Relaxed point defects in Ag3As2Cs9I6 (R-3m)

Each is one defect in a periodic cell, named by the atoms that it adds and removes. Nearby atoms may have rearranged, and its site needn't be the most stable one. Unless it was free, the lattice is the bulk crystal's, which may come from another functional.

One I vacancy (Ag9As6Cs27I17, net moment 1 μB), relaxed in r2SCAN+rVV10:
59
Lattice="0 11.0018 0 -9.5278 -16.5026 0 -3.1759 1.8336 23.8617" pbc="T T T"
Ag -9.526 -10.983 0.032
Ag -4.793 -2.788 0.031
Ag -4.731 2.712 0.031
Ag -7.939 -8.245 0.064
Ag -6.372 -5.533 0.064
Ag -7.959 -2.783 0.064
Ag -3.152 -0.032 0.064
Ag -1.565 2.718 0.064
Ag -1.586 8.257 0.064
As -9.526 -9.167 1.837
As -6.367 -3.697 1.836
As -3.157 1.804 1.835
Cs -6.35 -0.02 1.884
Cs -3.174 5.481 1.884
Cs -9.526 -5.52 2.236
Cs -9.526 -12.725 3.651
Cs -6.236 -7.42 3.651
Cs -3.287 -1.918 3.651
I -6.35 -0.02 5.458
I -3.173 5.48 5.458
Cs -9.526 -9.132 6.543
Cs -6.398 -3.715 6.543
Cs -3.126 1.786 6.545
I -9.526 -12.861 7.873
I -6.354 -7.352 7.873
I -3.17 -1.851 7.873
Cs -9.526 -5.521 9.237
Cs -6.35 -0.02 9.294
Cs -3.174 5.48 9.294
I -9.526 -9.182 10.55
I -6.355 -3.69 10.55
I -3.169 1.811 10.556
Cs -9.526 -1.852 11.894
Cs -6.349 3.646 11.894
Cs -3.175 9.148 11.894
I -9.527 -5.52 13.214
I -6.349 -0.02 13.233
I -3.174 5.48 13.233
Cs -9.526 -9.186 14.509
Cs -6.352 -3.688 14.509
Cs -3.173 1.813 14.526
I -9.528 -1.855 15.907
I -6.348 3.646 15.906
I -3.174 9.151 15.906
Cs -9.528 -5.52 17.206
Cs -6.348 -0.019 17.213
Cs -3.174 5.479 17.212
I -9.526 -9.187 18.396
I -6.351 -3.688 18.396
I -3.173 1.814 18.451
Cs -9.543 -1.864 20.242
Cs -6.333 3.638 20.242
Cs -3.174 9.169 20.242
Cs -9.526 -9.188 21.98
Cs -6.35 -3.687 21.98
As -9.514 -5.528 22.141
As -6.362 -0.027 22.141
Cs -3.174 1.815 22.083
As -3.174 5.497 22.143
